Relaxed structures from a DFT study of the reaction AsH3(g) → AsH2* + H* (dissociative adsorption; AsH2 goes to the Ga atom and H to the P atom) at two bonded surface atoms (bare Ga and bare P) on clean In0.5Ga0.5P(110)

They can include metastable forms and reference structures, such as a clean host or a free molecule. Learned potentials proposed many of the starting structures, and made any amorphous part.

A slab (AsGa15H15In15P30), relaxed in r2SCAN+rVV10 with the first 24 atoms held:
76
Lattice="12.0094 0 0 0 11.3226 0 0 0 25" pbc="T T F"
H 4.003 1.01 6
H 0 6.672 6
H 4.003 6.672 6
H 0 0.906 6.147
H 8.006 0.906 6.147
H 8.006 6.568 6.147
H 2.002 3.42 6.261
H 6.005 3.42 6.261
H 10.008 3.42 6.261
H 2.002 9.082 6.261
H 6.005 9.082 6.261
H 10.008 9.082 6.261
Ga 0 0 7.429
In 4.003 0 7.429
Ga 8.006 0 7.429
P 2.002 4.246 7.429
P 6.005 4.246 7.429
P 10.008 4.246 7.429
In 0 5.661 7.429
In 4.003 5.661 7.429
Ga 8.006 5.661 7.429
P 2.002 9.907 7.429
P 6.005 9.907 7.429
P 10.008 9.907 7.429
Ga 10.059 2.732 9.335
Ga 1.926 2.787 9.349
P 0.013 1.34 9.389
P 8.126 1.274 9.428
In 6.036 2.715 9.445
P 8.013 6.887 9.386
Ga 1.966 8.482 9.386
P 3.863 1.432 9.465
P 0.106 7.027 9.52
P 3.883 7.108 9.474
In 6.025 8.411 9.454
In 10.017 8.421 9.456
P 1.896 4.124 11.331
P 10.159 4.104 11.308
Ga 0.018 11.275 11.339
Ga 0.033 5.563 11.353
P 1.891 9.774 11.389
P 10.016 10.013 11.429
Ga 8.034 11.305 11.416
In 8.053 5.494 11.46
In 3.961 5.595 11.474
P 6.134 9.858 11.521
In 3.979 11.232 11.454
P 5.987 4.059 11.58
P 0.071 6.987 13.27
P 0.037 1.207 13.363
P 7.915 1.336 13.389
P 7.958 7.078 13.428
Ga 1.963 8.413 13.39
P 4.096 1.372 13.521
In 10.031 2.75 13.512
In 2.019 2.783 13.529
P 4.019 7.159 13.514
Ga 6.056 8.466 13.483
In 10.041 8.505 13.492
Ga 5.996 2.748 13.565
Ga 4.028 5.287 14.931
Ga 11.988 10.82 14.918
Ga 8.038 10.895 14.916
In 0.042 5.268 15.091
In 4.001 10.746 15.078
In 7.965 5.338 15.249
P 1.825 9.533 15.487
P 5.857 4.006 15.554
P 6.199 9.612 15.568
P 2.174 4.144 15.696
P 10.005 9.883 15.666
P 10.028 3.981 15.753
As 7.788 6.919 17.608
H 8.486 8.234 17.792
H 6.454 7.282 18.192
H 8.344 6.213 18.82

A slab (AsGa15H15In15P30), relaxed in r2SCAN+rVV10 with the first 24 atoms held:
76
Lattice="12.0094 0 0 0 11.3226 0 0 0 25" pbc="T T F"
H 4.003 1.01 6
H 0 6.672 6
H 4.003 6.672 6
H 0 0.906 6.147
H 8.006 0.906 6.147
H 8.006 6.568 6.147
H 2.002 3.42 6.261
H 6.005 3.42 6.261
H 10.008 3.42 6.261
H 2.002 9.082 6.261
H 6.005 9.082 6.261
H 10.008 9.082 6.261
Ga 0 0 7.429
In 4.003 0 7.429
Ga 8.006 0 7.429
P 2.002 4.246 7.429
P 6.005 4.246 7.429
P 10.008 4.246 7.429
In 0 5.661 7.429
In 4.003 5.661 7.429
Ga 8.006 5.661 7.429
P 2.002 9.907 7.429
P 6.005 9.907 7.429
P 10.008 9.907 7.429
Ga 10.059 2.733 9.336
Ga 1.925 2.787 9.349
P 0.014 1.34 9.391
P 8.128 1.271 9.428
In 6.04 2.716 9.447
P 8.011 6.896 9.383
Ga 1.969 8.479 9.384
P 3.867 1.435 9.465
P 0.108 7.028 9.521
P 3.881 7.101 9.473
In 6.015 8.412 9.455
In 10.022 8.424 9.458
P 1.893 4.122 11.334
P 10.158 4.108 11.307
Ga 0.022 11.275 11.339
Ga 0.035 5.564 11.354
P 1.896 9.774 11.388
P 10.02 10.012 11.433
Ga 8.036 11.298 11.416
In 8.052 5.502 11.453
In 3.958 5.59 11.478
P 6.134 9.858 11.522
In 3.98 11.24 11.456
P 5.991 4.06 11.582
P 0.078 6.989 13.272
P 0.062 1.203 13.366
P 7.913 1.32 13.392
P 7.953 7.09 13.444
Ga 1.978 8.412 13.389
P 4.089 1.392 13.518
In 10.044 2.716 13.488
P 4.017 7.146 13.49
Ga 6.026 8.467 13.486
In 10.049 8.505 13.501
Ga 6.001 2.746 13.566
In 2.023 2.82 13.554
Ga 11.97 10.818 14.923
Ga 8.035 10.878 14.925
In 7.994 5.196 15.089
In 0.062 5.276 15.096
Ga 4.054 5.43 15.125
In 3.997 10.767 15.07
P 1.824 9.544 15.482
P 5.872 3.996 15.563
P 6.179 9.609 15.572
P 10.054 3.958 15.74
P 2.181 4.154 15.722
P 9.999 9.867 15.682
As 4.328 6.755 17.381
H 3.62 8.041 17.701
H 5.7 7.118 17.873
H 3.876 5.952 18.571

A slab (AsGa15H15In15P30), relaxed in r2SCAN+rVV10 with the first 24 atoms held:
76
Lattice="12.0094 0 0 0 11.3226 0 0 0 25" pbc="T T F"
H 4.003 1.01 6
H 0 6.672 6
H 4.003 6.672 6
H 0 0.906 6.147
H 8.006 0.906 6.147
H 8.006 6.568 6.147
H 2.002 3.42 6.261
H 6.005 3.42 6.261
H 10.008 3.42 6.261
H 2.002 9.082 6.261
H 6.005 9.082 6.261
H 10.008 9.082 6.261
Ga 0 0 7.429
In 4.003 0 7.429
Ga 8.006 0 7.429
P 2.002 4.246 7.429
P 6.005 4.246 7.429
P 10.008 4.246 7.429
In 0 5.661 7.429
In 4.003 5.661 7.429
Ga 8.006 5.661 7.429
P 2.002 9.907 7.429
P 6.005 9.907 7.429
P 10.008 9.907 7.429
Ga 10.058 2.731 9.334
Ga 1.926 2.786 9.348
P 0.013 1.339 9.389
P 8.127 1.271 9.429
In 6.038 2.713 9.444
P 8.012 6.894 9.384
Ga 1.967 8.483 9.386
P 3.865 1.431 9.467
P 0.106 7.028 9.52
P 3.883 7.107 9.469
In 6.02 8.415 9.457
In 10.02 8.424 9.458
P 1.893 4.119 11.331
P 10.158 4.104 11.307
Ga 0.02 11.275 11.34
Ga 0.034 5.563 11.351
P 1.894 9.776 11.387
P 10.017 10.014 11.432
Ga 8.033 11.304 11.419
In 8.052 5.5 11.454
In 3.961 5.584 11.461
P 6.134 9.858 11.525
In 3.981 11.239 11.463
P 5.99 4.056 11.582
P 0.075 6.988 13.265
P 0.055 1.2 13.369
P 7.912 1.329 13.396
P 7.959 7.091 13.438
Ga 1.968 8.416 13.387
P 4.091 1.376 13.535
In 10.042 2.723 13.494
In 2.023 2.802 13.544
P 4.018 7.154 13.477
Ga 6.04 8.471 13.494
In 10.052 8.51 13.501
Ga 5.993 2.746 13.571
Ga 11.978 10.811 14.925
Ga 8.039 10.881 14.924
Ga 4.031 5.356 15.001
In 7.984 5.212 15.095
In 0.051 5.279 15.092
In 4.007 10.746 15.094
P 1.826 9.531 15.485
P 5.855 4.015 15.57
P 6.198 9.603 15.581
P 10.043 3.966 15.745
P 2.177 4.156 15.71
P 10.003 9.869 15.679
H 4.116 7.132 16.4
As 4.213 7.302 17.918
H 5.403 6.362 17.993
H 3.242 6.157 18.154
